Relaxed point defects in Ge4SeS3 (P-1)

Each is one defect in a periodic cell, named by the atoms that it adds and removes. Nearby atoms may have rearranged, and its site needn't be the most stable one. Unless it was free, the lattice is the bulk crystal's, which may come from another functional.

One S vacancy (Ge32S23Se8), relaxed in r2SCAN+D4:
63
Lattice="2.4106 -11.3311 -0.0031 -13.9959 11.3224 0.0048 1.2835 -19.8176 -10.7109" pbc="T T T"
Ge 2.587 -24.407 -9.466
Ge -4.403 -18.71 -9.475
Ge 1.364 -18.72 -9.451
Ge -0.889 -21.563 -9.409
Ge -7.894 -15.919 -9.388
Ge -2.107 -15.919 -9.427
Ge -5.623 -13.048 -9.446
Ge -9.065 -10.249 -9.407
S 0.209 -24.825 -9.146
S -3.264 -21.969 -9.103
S -6.784 -19.164 -9.141
S -1 -19.155 -9.141
S -10.276 -16.328 -9.089
S -4.489 -16.305 -9.11
S -7.994 -13.499 -9.117
S -11.451 -10.669 -9.149
S -1.578 -16.339 -7.072
S -8.547 -10.677 -7.053
S -2.737 -10.678 -7.067
Se 1.878 -19.153 -6.977
Se -5.121 -13.457 -6.974
Se 0.666 -13.464 -6.977
Se -6.329 -7.785 -6.985
S -9.766 -5.023 -7.044
Ge 2.043 -21.672 -6.806
Ge -1.414 -18.735 -6.784
Ge -4.986 -15.984 -6.752
Ge -8.416 -13.075 -6.765
Ge -2.616 -13.077 -6.786
Ge -9.613 -7.423 -6.778
Ge 0.777 -15.989 -6.735
Ge -6.182 -10.299 -6.741
Ge -0.684 -12.368 -3.975
Ge -7.696 -6.734 -3.982
Ge -11.137 -3.864 -3.995
Ge -5.335 -3.816 -3.99
Ge -8.862 -1.048 -3.992
Ge -12.352 1.827 -3.97
Ge -3.759 -9.419 -3.861
Ge -1.89 -7.083 -3.864
Se -3.921 -11.952 -3.764
Se -11.022 -6.418 -3.753
Se -5.197 -6.336 -3.756
S -0.553 -14.776 -3.709
S -7.566 -9.138 -3.705
S -8.76 -3.466 -3.694
Se -12.166 -0.698 -3.747
S 1.07 -9.159 -1.643
S -2.334 -6.318 -1.642
S -5.829 -3.49 -1.636
S -0.038 -3.516 -1.644
S -9.288 -0.651 -1.636
S -3.542 -0.551 -1.639
S -7.029 2.189 -1.649
S -10.523 5.006 -1.623
Ge -1.356 -9.453 -1.522
Ge -8.216 -3.904 -1.352
Ge -2.422 -3.885 -1.375
Ge -9.428 1.757 -1.373
Ge -4.697 -6.743 -1.279
Ge -11.661 -1.109 -1.282
Ge -5.882 -1.078 -1.291
Ge -12.895 4.561 -1.282

One Ge vacancy (Ge31S24Se8), relaxed in r2SCAN+rVV10:
63
Lattice="-11.5448 -0.063 -0.0002 -3.5137 2.8246 -10.6598 -14.968 -11.3961 -0.0016" pbc="T T T"
Ge -24.189 -7.47 -9.397
Ge -18.439 -7.439 -9.392
Ge -19.61 -1.814 -9.403
Ge -13.848 -1.758 -9.415
Ge -5.742 1.102 -9.35
Ge -21.854 -4.688 -9.337
Ge -16.063 -4.643 -9.333
Ge -11.54 1.074 -9.326
S -20.795 -7.882 -9.074
S -18.463 -5.03 -9.052
S -16.212 -2.213 -9.08
S -10.432 -2.2 -9.069
S -13.932 0.658 -9.084
S -8.146 0.685 -9.108
S -26.566 -7.914 -9.049
S -12.697 -4.993 -9.011
S -21.33 -5.083 -6.986
S -15.56 -5.045 -6.969
S -10.997 0.633 -6.99
S -5.246 0.67 -7.015
Se -23.696 -7.871 -6.903
Se -17.924 -7.832 -6.946
Se -13.355 -2.147 -6.93
Se -7.586 -2.11 -6.916
Ge -21.176 -7.498 -6.701
Ge -15.415 -7.449 -6.693
Ge -18.975 -4.697 -6.691
Ge -13.195 -4.672 -6.666
Ge -16.632 -1.78 -6.729
Ge -10.853 -1.767 -6.712
Ge -14.419 0.967 -6.724
Ge -8.622 0.999 -6.727
Ge -15.685 -9.51 -3.978
S -18.987 -9.074 -3.979
Ge -13.406 -6.764 -4.001
Ge -19.276 -6.688 -3.988
Ge -11.112 -3.901 -3.96
Ge -14.746 -1.1 -4.017
Ge -16.896 -3.918 -3.949
Ge -9.085 -0.935 -3.875
Se -12.262 -0.74 -3.759
S -24.809 -9.228 -3.747
Se -22.443 -6.499 -3.724
Se -16.728 -6.427 -3.735
Se -6.512 -0.683 -3.699
S -14.562 -3.454 -3.625
S -8.786 -3.37 -3.619
Ge -20.318 -10.196 -2.698
S -3.903 -0.301 -1.662
S -15.881 -9.286 -1.592
S -19.624 -6.379 -1.602
S -13.843 -6.323 -1.621
S -11.641 -3.56 -1.599
S -5.851 -3.621 -1.571
S -9.541 -0.551 -1.538
S -21.81 -9.261 -1.387
Ge -13.37 -9.471 -1.35
Ge -16.168 -6.918 -1.251
Ge -14.002 -3.952 -1.288
Ge -8.261 -3.93 -1.289
Ge -11.844 -1.154 -1.274
Ge -10.395 -6.802 -1.246
Ge -6.068 -1.315 -1.135

As in place of one S atom (AsGe32S23Se8, charge +1), loosely relaxed in r2SCAN+rVV10:
64
Lattice="-11.5448 -0.063 -0.0002 -3.5137 2.8246 -10.6598 -3.4232 -11.3331 -0.0014" pbc="T T T"
Ge -6.895 -7.35 -9.499
Ge -13.854 -1.761 -9.454
Ge -12.547 -7.574 -9.383
Ge -16.146 -4.603 -9.363
Ge -8.026 -1.766 -9.429
Ge -11.45 0.994 -9.386
Ge -5.695 1.062 -9.378
Ge -10.172 -4.674 -9.321
S -14.93 -7.918 -9.072
S -9.231 -7.833 -9.094
S -12.609 -5.122 -9.091
S -10.4 -2.265 -9.104
S -4.671 -2.136 -9.058
S -13.85 0.629 -9.078
S -8.077 0.643 -9.063
S -6.997 -4.967 -9.049
Se -6.308 -7.823 -6.987
S -15.557 -5.075 -7.02
S -9.803 -5.07 -6.958
Se -13.335 -2.216 -6.983
S -10.928 0.56 -7.022
S -5.178 0.662 -7.008
Se -12.095 -7.872 -6.874
Se -7.576 -2.156 -6.925
Ge -15.358 -7.477 -6.722
Ge -9.597 -7.486 -6.714
Ge -13.221 -4.704 -6.688
Ge -7.444 -4.673 -6.656
Ge -10.828 -1.833 -6.74
Ge -5.076 -1.734 -6.67
Ge -8.564 0.92 -6.681
Ge -2.795 0.983 -6.707
Ge -7.418 -6.953 -4.362
Ge -15.651 -9.519 -3.978
Ge -11.105 -3.867 -3.965
Ge -5.328 -3.845 -3.974
Ge -3.107 -1.077 -3.967
Ge -8.913 -0.982 -3.984
Ge -9.884 -9.514 -3.947
S -7.458 -9.285 -3.767
Se -4.998 -6.379 -3.785
Ge -13.253 -6.76 -3.721
S -8.802 -3.356 -3.715
Se -12.145 -0.72 -3.749
Se -6.391 -0.702 -3.74
S -13.278 -9.121 -3.61
S -2.977 -3.479 -3.633
Se -10.571 -6.298 -3.488
As -8.479 -6.325 -2.013
S -4.627 -9.185 -1.606
S -5.906 -3.571 -1.628
S -11.629 -3.524 -1.595
S -9.317 -0.686 -1.597
S -3.524 -0.664 -1.592
S -10.395 -9.353 -1.52
S -13.871 -6.378 -1.451
Ge -7.033 -9.57 -1.385
Ge -8.335 -3.848 -1.374
Ge -4.731 -6.784 -1.279
Ge -2.464 -3.858 -1.261
Ge -11.693 -1.12 -1.254
Ge -12.777 -9.653 -1.235
Ge -5.904 -1.151 -1.247
Ge -10.325 -7.146 -0.515

As in place of one S atom (AsGe32S23Se8, atomic moments summing to 0.7 μB), relaxed in r2SCAN+rVV10:
64
Lattice="-11.5448 -0.063 -0.0002 -3.5137 2.8246 -10.6598 -3.4232 -11.3331 -0.0014" pbc="T T T"
Ge -6.9 -7.417 -9.504
Ge -12.613 -7.447 -9.424
Ge -16.047 -4.602 -9.409
Ge -13.763 -1.775 -9.42
Ge -7.985 -1.788 -9.372
Ge -11.444 1.047 -9.373
Ge -5.693 1.059 -9.373
Ge -10.244 -4.663 -9.286
As -6.988 -4.923 -9.238
S -14.981 -7.88 -9.075
S -9.242 -7.873 -9.073
S -12.643 -5.046 -9.058
S -4.582 -2.141 -9.085
S -13.823 0.615 -9.063
S -8.06 0.642 -9.065
S -10.345 -2.248 -9.045
Se -6.375 -7.809 -7.007
S -15.537 -5.059 -7.042
S -10.925 0.595 -7.005
S -5.158 0.626 -7.005
Se -12.129 -7.868 -6.923
S -9.783 -5.065 -6.927
Se -13.282 -2.209 -6.935
Se -7.52 -2.155 -6.883
Ge -7.406 -4.685 -6.755
Ge -9.633 -7.469 -6.681
Ge -15.443 -7.443 -6.689
Ge -13.166 -4.74 -6.695
Ge -10.792 -1.792 -6.671
Ge -5.011 -1.77 -6.704
Ge -8.563 0.95 -6.697
Ge -2.797 1.013 -6.696
Ge -15.693 -9.553 -3.991
Ge -9.922 -9.508 -3.97
Ge -13.462 -6.795 -3.976
Ge -7.639 -6.748 -3.988
Ge -11.095 -3.86 -3.971
Ge -5.31 -3.903 -4.014
Ge -3.081 -1.111 -3.998
Ge -8.872 -1.096 -3.945
S -13.329 -9.196 -3.663
S -7.553 -9.154 -3.688
Se -10.959 -6.382 -3.724
Se -5.172 -6.383 -3.69
S -2.944 -3.503 -3.686
Se -12.135 -0.75 -3.747
Se -6.371 -0.694 -3.711
S -8.734 -3.49 -3.644
S -10.422 -9.199 -1.6
S -4.65 -9.244 -1.616
S -13.818 -6.398 -1.599
S -8.088 -6.356 -1.621
S -11.599 -3.554 -1.601
S -5.817 -3.549 -1.641
S -9.283 -0.691 -1.579
S -3.505 -0.693 -1.623
Ge -12.809 -9.614 -1.294
Ge -7.039 -9.61 -1.323
Ge -8.191 -3.957 -1.301
Ge -2.43 -3.921 -1.312
Ge -10.467 -6.795 -1.228
Ge -5.869 -1.157 -1.238
Ge -11.656 -1.135 -1.233
Ge -4.581 -6.876 -1.013

As in place of one S atom (AsGe32S23Se8, charge -1), relaxed in r2SCAN+rVV10:
64
Lattice="-11.5448 -0.063 -0.0002 -3.5137 2.8246 -10.6598 -3.4232 -11.3331 -0.0014" pbc="T T T"
Ge -6.886 -7.406 -9.491
Ge -12.615 -7.45 -9.436
Ge -16.045 -4.608 -9.417
Ge -13.77 -1.775 -9.429
Ge -7.958 -1.805 -9.361
Ge -11.451 1.05 -9.382
Ge -5.692 1.087 -9.364
Ge -10.219 -4.663 -9.302
As -6.974 -4.923 -9.213
S -14.992 -7.88 -9.077
S -9.259 -7.854 -9.068
S -12.626 -5.053 -9.077
S -10.322 -2.251 -9.051
S -4.582 -2.125 -9.078
S -13.824 0.617 -9.061
S -8.055 0.637 -9.066
Se -6.378 -7.814 -6.983
S -15.516 -5.061 -7.046
S -10.925 0.586 -7.018
S -5.158 0.65 -7.002
Se -12.15 -7.866 -6.94
S -9.786 -5.053 -6.947
Se -13.27 -2.227 -6.945
Se -7.513 -2.14 -6.878
Ge -9.652 -7.457 -6.672
Ge -15.445 -7.439 -6.688
Ge -13.147 -4.754 -6.718
Ge -7.395 -4.685 -6.727
Ge -10.786 -1.803 -6.685
Ge -5.005 -1.746 -6.697
Ge -8.566 0.951 -6.705
Ge -2.793 1.019 -6.691
Ge -15.71 -9.543 -3.969
Ge -9.921 -9.507 -3.971
Ge -13.481 -6.795 -3.978
Ge -7.631 -6.754 -4.008
Ge -11.105 -3.866 -3.98
Ge -5.302 -3.904 -4.021
Ge -8.876 -1.102 -3.959
Ge -3.073 -1.118 -3.988
Se -10.976 -6.385 -3.753
S -13.346 -9.193 -3.658
S -7.552 -9.168 -3.672
Se -5.17 -6.38 -3.682
S -8.739 -3.494 -3.663
S -2.93 -3.509 -3.67
Se -12.133 -0.74 -3.739
Se -6.375 -0.693 -3.731
S -10.434 -9.196 -1.603
S -4.656 -9.247 -1.591
S -13.813 -6.401 -1.595
S -8.1 -6.348 -1.63
S -11.587 -3.575 -1.605
S -5.829 -3.539 -1.645
S -9.287 -0.701 -1.583
S -3.517 -0.7 -1.614
Ge -12.813 -9.622 -1.286
Ge -7.043 -9.617 -1.314
Ge -8.197 -3.959 -1.314
Ge -2.422 -3.934 -1.303
Ge -5.885 -1.154 -1.255
Ge -10.476 -6.782 -1.241
Ge -11.66 -1.155 -1.217
Ge -4.579 -6.877 -0.952

Na in place of one Ge atom (Ge31NaS24Se8, charge -1), relaxed in r2SCAN+rVV10:
64
Lattice="-11.5448 -0.063 -0.0002 -3.5137 2.8246 -10.6598 -3.4232 -11.3331 -0.0014" pbc="T T T"
Ge -6.855 -7.353 -9.556
Ge -5.718 1.095 -9.457
Ge -12.627 -7.462 -9.358
Ge -16.031 -4.609 -9.374
Ge -13.791 -1.754 -9.418
Ge -8.008 -1.763 -9.433
Ge -11.476 1.023 -9.356
Ge -10.274 -4.622 -9.302
S -9.229 -7.822 -9.127
S -6.877 -4.954 -9.091
S -10.385 -2.24 -9.058
S -8.095 0.649 -9.072
S -14.96 -7.889 -9.041
S -12.669 -5.037 -9.001
S -4.611 -2.147 -9.049
S -13.845 0.632 -9.016
S -5.215 0.673 -7.052
Se -6.385 -7.769 -7.018
S -15.549 -5.06 -6.994
S -9.73 -5.057 -6.991
S -10.935 0.584 -6.992
Se -12.109 -7.882 -6.921
Se -13.311 -2.185 -6.924
Se -7.537 -2.164 -6.931
Ge -9.593 -7.477 -6.739
Ge -7.353 -4.687 -6.696
Ge -10.819 -1.796 -6.67
Ge -5.054 -1.706 -6.664
Ge -8.561 0.92 -6.679
Ge -15.453 -7.453 -6.649
Ge -13.188 -4.692 -6.641
Ge -2.875 1.065 -6.608
Ge -9.886 -9.541 -4.075
Ge -7.661 -6.831 -4.097
Ge -13.434 -6.808 -3.973
Ge -5.301 -3.926 -3.994
Ge -11.107 -3.833 -3.957
Ge -8.846 -1.097 -3.933
Ge -15.685 -9.522 -3.85
S -7.581 -9.161 -3.833
Se -10.943 -6.361 -3.769
Se -5.161 -6.433 -3.75
Ge -3.143 -1.101 -3.837
S -13.275 -9.214 -3.685
S -2.936 -3.542 -3.698
Se -12.161 -0.736 -3.735
Se -6.352 -0.733 -3.726
S -8.743 -3.497 -3.648
S -10.368 -9.198 -1.666
S -8.098 -6.426 -1.677
S -13.805 -6.4 -1.606
S -5.831 -3.626 -1.627
S -11.62 -3.538 -1.592
S -9.295 -0.686 -1.578
S -4.483 -9.191 -1.518
S -3.493 -0.865 -1.509
Ge -12.785 -9.594 -1.331
Ge -10.458 -6.82 -1.303
Ge -8.193 -4.026 -1.313
Ge -2.463 -3.912 -1.333
Ge -11.679 -1.117 -1.273
Ge -4.608 -6.863 -1.227
Ge -5.803 -1.222 -1.227
Na -7.209 -9.465 -1.135

Na in place of one Ge atom (Ge31NaS24Se8, charge +1), loosely relaxed in r2SCAN+rVV10:
64
Lattice="-11.5448 -0.063 -0.0002 -3.5137 2.8246 -10.6598 -3.4232 -11.3331 -0.0014" pbc="T T T"
Na -6.51 -7.387 -9.964
Ge -12.64 -7.388 -9.485
Ge -16.178 -4.574 -9.421
Ge -13.774 -1.792 -9.41
Ge -7.907 -1.779 -9.362
Ge -11.432 0.995 -9.373
Ge -10.251 -4.643 -9.334
S -15.055 -7.89 -9.155
Ge -5.505 1.009 -9.169
S -12.693 -4.994 -9.097
S -6.936 -4.822 -9.088
S -10.317 -2.229 -9.079
S -4.591 -2.129 -9.03
S -13.805 0.611 -9.016
S -7.923 0.693 -9.014
S -8.732 -7.961 -8.519
Se -6.72 -7.936 -7.09
Se -12.281 -7.813 -6.976
S -15.566 -5.124 -7.035
S -10.89 0.594 -7.029
Ge -15.624 -7.457 -6.889
S -9.808 -4.978 -6.948
Se -13.274 -2.216 -6.944
Se -7.506 -2.133 -6.857
Ge -7.379 -4.674 -6.753
S -5.06 0.476 -6.844
Ge -13.18 -4.754 -6.734
Ge -10.758 -1.813 -6.712
Ge -8.536 0.992 -6.695
Ge -4.979 -1.901 -6.627
Ge -2.751 0.966 -6.637
Ge -9.857 -7.294 -6.312
Ge -15.686 -9.558 -3.989
Ge -9.877 -9.559 -3.999
Ge -13.519 -6.782 -4.007
Ge -11.079 -3.862 -4.011
Ge -5.36 -3.836 -3.978
Ge -8.797 -1.171 -4.026
Ge -7.755 -6.741 -3.919
Ge -3.088 -1.091 -3.946
Se -5.263 -6.365 -3.762
Se -12.117 -0.748 -3.767
S -13.287 -9.197 -3.748
S -7.53 -9.158 -3.661
Se -11.034 -6.378 -3.717
S -8.703 -3.561 -3.666
S -2.979 -3.482 -3.657
Se -6.307 -0.727 -3.705
S -9.235 -0.727 -1.676
S -10.412 -9.217 -1.623
S -4.649 -9.179 -1.614
S -13.932 -6.382 -1.643
S -11.602 -3.546 -1.634
S -5.822 -3.542 -1.596
S -3.464 -0.674 -1.576
Ge -12.76 -9.62 -1.464
S -8.134 -6.369 -1.548
Ge -7.026 -9.598 -1.331
Ge -4.746 -6.777 -1.259
Ge -8.212 -3.933 -1.284
Ge -2.461 -3.901 -1.313
Ge -11.635 -1.175 -1.331
Ge -10.49 -6.81 -1.183
Ge -5.844 -1.142 -1.213

Sb in place of one Se atom (Ge32S24SbSe7, charge +1), relaxed in r2SCAN+rVV10:
64
Lattice="-11.5448 -0.063 -0.0002 -3.5137 2.8246 -10.6598 -3.4232 -11.3331 -0.0014" pbc="T T T"
Ge -6.771 -7.213 -9.846
Ge -12.522 -7.439 -9.448
Ge -16.052 -4.611 -9.435
Ge -13.753 -1.815 -9.43
Ge -7.987 -1.715 -9.435
Ge -11.432 0.972 -9.406
Ge -10.252 -4.624 -9.346
Ge -5.547 1.017 -9.273
S -14.922 -7.9 -9.238
S -12.645 -5.03 -9.116
S -6.884 -4.916 -9.118
S -10.367 -2.211 -9.084
S -4.588 -2.178 -9.083
S -13.813 0.579 -9.054
S -7.983 0.712 -9.047
S -8.801 -7.924 -8.673
S -15.507 -5.123 -7.082
Sb -6.723 -7.84 -6.962
Ge -15.481 -7.477 -6.985
Se -7.528 -2.165 -6.953
S -10.926 0.6 -7.04
Se -12.324 -7.832 -6.916
S -9.8 -4.982 -6.932
Se -13.285 -2.239 -6.945
S -5.106 0.477 -6.947
Ge -13.146 -4.75 -6.744
Ge -7.408 -4.708 -6.679
Ge -5.027 -1.887 -6.696
Ge -10.788 -1.799 -6.708
Ge -2.769 0.874 -6.666
Ge -8.575 0.971 -6.697
Ge -9.929 -7.254 -6.184
Ge -9.884 -9.563 -3.984
Ge -13.526 -6.804 -3.976
Ge -11.098 -3.846 -3.986
Ge -5.335 -3.829 -3.986
Ge -8.83 -1.144 -3.996
Ge -3.074 -1.075 -3.95
Ge -15.687 -9.572 -3.939
Ge -7.722 -6.749 -3.921
Se -5.227 -6.369 -3.793
S -13.324 -9.203 -3.657
S -7.534 -9.157 -3.666
Se -11.019 -6.381 -3.712
S -8.722 -3.535 -3.654
S -2.967 -3.477 -3.654
Se -12.118 -0.742 -3.692
Se -6.326 -0.735 -3.734
S -10.375 -9.246 -1.604
S -13.933 -6.375 -1.616
S -11.595 -3.586 -1.612
S -5.813 -3.536 -1.602
S -9.244 -0.734 -1.617
S -3.485 -0.651 -1.569
S -4.674 -9.156 -1.546
S -8.086 -6.381 -1.538
Ge -12.761 -9.664 -1.329
Ge -7.082 -9.586 -1.304
Ge -4.762 -6.723 -1.274
Ge -8.197 -3.941 -1.278
Ge -2.45 -3.899 -1.301
Ge -10.424 -6.858 -1.155
Ge -11.61 -1.192 -1.224
Ge -5.855 -1.128 -1.23

Sb in place of one Se atom (Ge32S24SbSe7, charge +3), loosely relaxed in r2SCAN+rVV10:
64
Lattice="-11.5448 -0.063 -0.0002 -3.5137 2.8246 -10.6598 -3.4232 -11.3331 -0.0014" pbc="T T T"
Ge -6.955 -7.326 -9.857
Ge -12.548 -7.45 -9.412
Ge -15.975 -4.624 -9.423
Ge -10.271 -4.617 -9.399
Ge -7.997 -1.823 -9.415
Ge -13.772 -1.702 -9.413
Ge -5.685 0.987 -9.41
Ge -11.448 1.048 -9.292
S -9.263 -7.904 -9.228
S -6.865 -4.964 -9.243
S -14.891 -7.878 -8.975
S -12.615 -5.056 -8.998
S -10.35 -2.231 -9.026
S -4.565 -2.175 -9.036
S -8.051 0.573 -9.044
S -13.829 0.7 -8.91
Sb -6.386 -7.749 -7.113
S -9.665 -5.157 -7.021
S -15.461 -5.039 -6.987
S -10.899 0.593 -6.954
S -5.221 0.57 -6.977
Se -11.995 -7.892 -6.933
Ge -9.488 -7.527 -6.86
Ge -7.338 -4.845 -6.91
Se -7.481 -2.327 -6.901
Se -13.247 -2.179 -6.939
Ge -10.763 -1.796 -6.655
Ge -8.523 0.911 -6.665
Ge -15.312 -7.361 -6.642
Ge -13.115 -4.66 -6.643
Ge -5.017 -1.819 -6.639
Ge -2.925 0.95 -6.522
Ge -15.679 -9.565 -3.962
Ge -9.944 -9.525 -3.964
Ge -13.479 -6.824 -3.979
Ge -11.113 -3.871 -3.962
Ge -5.339 -3.821 -3.978
Ge -8.846 -1.153 -3.987
Ge -7.774 -6.738 -3.876
Ge -3.098 -1.072 -3.942
S -7.582 -9.143 -3.665
Se -11.012 -6.382 -3.706
Se -5.253 -6.359 -3.747
S -8.75 -3.532 -3.677
Se -6.365 -0.714 -3.729
S -13.323 -9.193 -3.634
S -2.969 -3.473 -3.644
Se -12.148 -0.738 -3.644
S -10.432 -9.216 -1.564
S -4.686 -9.137 -1.581
S -13.924 -6.36 -1.634
S -11.609 -3.546 -1.574
S -5.842 -3.541 -1.609
S -9.272 -0.716 -1.597
S -3.516 -0.663 -1.583
S -8.162 -6.351 -1.521
Ge -12.788 -9.652 -1.288
Ge -7.089 -9.581 -1.312
Ge -4.745 -6.71 -1.255
Ge -8.237 -3.917 -1.291
Ge -2.462 -3.887 -1.29
Ge -10.529 -6.809 -1.2
Ge -11.613 -1.166 -1.193
Ge -5.889 -1.143 -1.233

Sb in place of one Se atom (Ge32S24SbSe7, charge +2, atomic moments summing to 0.6 μB), relaxed in r2SCAN+rVV10:
64
Lattice="-11.5448 -0.063 -0.0002 -3.5137 2.8246 -10.6598 -3.4232 -11.3331 -0.0014" pbc="T T T"
Ge -6.848 -7.215 -10.057
Ge -12.581 -7.391 -9.472
Ge -16.048 -4.625 -9.437
Ge -10.332 -4.571 -9.398
Ge -13.783 -1.747 -9.409
Ge -7.998 -1.722 -9.436
Ge -11.46 1.02 -9.38
S -14.97 -7.857 -9.221
S -6.901 -4.924 -9.221
Ge -5.501 0.948 -9.232
S -12.713 -4.979 -9.094
S -10.388 -2.167 -9.072
S -4.605 -2.172 -9.098
S -13.852 0.667 -8.977
S -7.954 0.681 -9.021
S -8.719 -7.965 -8.693
S -15.577 -5.097 -7.061
Ge -15.534 -7.463 -6.961
S -9.821 -4.981 -6.983
S -10.925 0.64 -7.022
Se -12.285 -7.819 -6.944
Sb -6.776 -7.818 -6.937
Ge -7.44 -4.784 -6.852
Se -7.51 -2.252 -6.942
Se -13.313 -2.181 -6.921
S -5.115 0.418 -6.885
Ge -13.211 -4.708 -6.711
Ge -5.009 -1.967 -6.703
Ge -10.8 -1.763 -6.695
Ge -8.563 0.994 -6.68
Ge -2.809 0.843 -6.577
Ge -9.957 -7.217 -6.142
Ge -15.653 -9.597 -3.972
Ge -9.861 -9.573 -3.965
Ge -13.525 -6.81 -4.01
Ge -11.082 -3.837 -3.991
Ge -5.351 -3.828 -3.981
Ge -8.798 -1.163 -4.001
Ge -3.065 -1.086 -3.928
Ge -7.744 -6.763 -3.846
Se -5.249 -6.378 -3.79
S -13.299 -9.216 -3.701
Se -11.019 -6.378 -3.738
S -8.703 -3.56 -3.669
S -2.973 -3.485 -3.665
Se -12.096 -0.764 -3.713
Se -6.307 -0.739 -3.71
S -7.512 -9.172 -3.625
S -10.366 -9.244 -1.588
S -4.646 -9.176 -1.55
S -13.919 -6.381 -1.645
S -11.583 -3.585 -1.61
S -5.816 -3.559 -1.592
S -9.226 -0.731 -1.626
S -3.462 -0.687 -1.551
S -8.105 -6.38 -1.487
Ge -12.749 -9.656 -1.375
Ge -7.058 -9.619 -1.281
Ge -4.735 -6.719 -1.274
Ge -8.21 -3.923 -1.28
Ge -2.447 -3.906 -1.314
Ge -11.586 -1.194 -1.26
Ge -10.449 -6.859 -1.152
Ge -5.838 -1.156 -1.208

Sb in place of one Se atom (Ge72S54SbSe17, charge -1), relaxed in r2SCAN+rVV10:
144
Lattice="6.8565 8.5384 -10.6589 6.9369 8.5084 10.6612 10.3803 -8.414 -10.661" pbc="T T T"
Ge 14.61 1.117 -17.471
Sb 17.734 0.891 -17.443
Ge 16.564 1.814 -14.735
Ge 14.271 -0.911 -14.631
Ge 13.093 4.735 -14.639
Ge 18.868 4.771 -14.634
Se 13.231 2.219 -14.399
S 16.638 -0.577 -14.3
S 15.451 5.106 -14.329
S 21.235 5.15 -14.326
S 11.474 -3.401 -12.259
S 13.764 -0.591 -12.271
S 16.087 2.265 -12.266
S 12.59 5.054 -12.269
S 18.363 5.095 -12.274
S 10.313 2.244 -12.249
Ge 11.375 -0.982 -11.974
Ge 10.203 4.661 -11.962
Ge 15.973 4.661 -11.97
Ge 13.736 1.835 -11.915
Ge 12.526 7.47 -11.903
Ge 18.289 7.512 -11.921
Ge 10.468 -7.311 -9.437
Ge 12.822 -4.486 -9.381
Ge 9.331 -1.684 -9.42
Ge 15.088 -1.635 -9.436
Ge 11.639 1.156 -9.379
Ge 17.403 1.177 -9.381
Ge 8.15 3.963 -9.427
Ge 13.901 4.012 -9.44
Ge 19.664 4.038 -9.435
Ge 16.215 6.819 -9.387
Ge 21.978 6.848 -9.392
Ge 10.438 6.804 -9.348
S 21.859 9.268 -9.177
S 10.428 -4.86 -9.134
S 12.72 -2.063 -9.107
S 9.257 0.742 -9.078
S 15.02 0.778 -9.074
S 11.535 3.578 -9.095
S 17.299 3.593 -9.096
S 13.824 6.426 -9.07
S 19.585 6.453 -9.083
S 10.373 9.227 -9.078
S 16.135 9.239 -9.126
S 8.059 6.37 -9.036
S 7.62 -5.015 -7.016
Se 9.804 -2.06 -6.952
S 6.401 0.673 -7.018
S 12.157 0.735 -7.019
S 5.149 6.315 -7.031
S 10.966 6.384 -6.998
S 16.733 6.405 -7.026
Se 8.63 3.549 -6.946
Se 14.387 3.617 -6.949
Se 13.248 9.272 -6.926
Se 18.958 9.297 -6.937
Ge 9.981 -4.63 -6.767
Ge 15.772 9.624 -6.753
Ge 6.546 -1.726 -6.728
Ge 12.301 -1.673 -6.737
Ge 8.774 1.038 -6.713
Ge 14.521 1.096 -6.71
Ge 5.331 3.941 -6.736
Ge 11.127 3.973 -6.724
Ge 16.891 4.007 -6.729
Ge 7.515 6.639 -6.66
Ge 13.34 6.751 -6.702
Ge 19.099 6.784 -6.714
Ge 10.017 9.671 -6.697
Ge 8.439 -1.033 -3.955
Ge 14.227 -0.987 -3.961
Ge 5.06 1.854 -3.969
Ge 10.811 1.887 -3.979
Ge 16.596 1.921 -3.993
Ge 7.269 4.624 -3.968
Ge 13.04 4.668 -3.965
Ge 18.818 4.688 -3.957
Ge 9.644 7.544 -3.979
Ge 15.421 7.582 -3.981
Ge 11.871 10.322 -3.963
Ge 17.658 10.35 -3.957
Ge 14.249 13.219 -3.969
Se 15.552 5.058 -3.752
Se 5.184 -0.67 -3.731
Se 10.95 -0.64 -3.749
Se 16.733 -0.596 -3.72
S 7.428 2.208 -3.667
S 13.177 2.263 -3.68
S 18.954 2.288 -3.651
Se 4.012 4.977 -3.737
Se 9.779 5.018 -3.747
S 12.011 7.916 -3.673
S 17.79 7.945 -3.671
Se 8.66 10.668 -3.695
Se 14.394 10.7 -3.74
S 16.617 13.593 -3.66
S 2.266 -0.641 -1.568
S 8.037 -0.625 -1.587
S 13.802 -0.582 -1.603
S 4.569 2.168 -1.607
S 10.328 2.211 -1.616
S 16.082 2.249 -1.642
S 6.873 5.028 -1.58
S 12.636 5.07 -1.597
S 9.157 7.857 -1.605
S 14.92 7.888 -1.619
S 11.481 10.719 -1.572
S 13.756 13.534 -1.607
Ge 2.165 1.774 -1.278
Ge 7.939 1.796 -1.312
Ge 13.705 1.844 -1.323
Ge 4.508 4.58 -1.251
Ge 10.264 4.626 -1.262
Ge 16.035 4.66 -1.264
Ge 6.772 7.447 -1.288
Ge 12.534 7.491 -1.319
Ge 14.875 10.311 -1.258
Ge 11.375 13.135 -1.304
Ge 9.111 10.272 -1.214
Ge 13.694 15.963 -1.217
Ge 5.886 1.105 1.244
Ge 11.656 1.137 1.24
Ge 10.482 6.793 1.237
Ge 8.22 3.926 1.291
Ge 14.007 3.946 1.298
Ge 12.815 9.612 1.286
S 5.835 3.535 1.587
S 11.619 3.562 1.591
S 8.114 6.35 1.572
S 13.894 6.361 1.57
S 10.423 9.21 1.592
S 12.705 12.023 1.565
S 2.977 3.536 3.638
S 8.754 3.501 3.643
S 7.555 9.165 3.647
Se 5.202 6.392 3.711
Se 10.972 6.4 3.716
Se 9.767 12.043 3.71
Ge 5.324 3.871 3.945
Ge 7.706 6.765 3.938
Ge 11.112 3.874 3.952
Ge 9.918 9.527 3.955
Ge 9.611 7.458 6.725
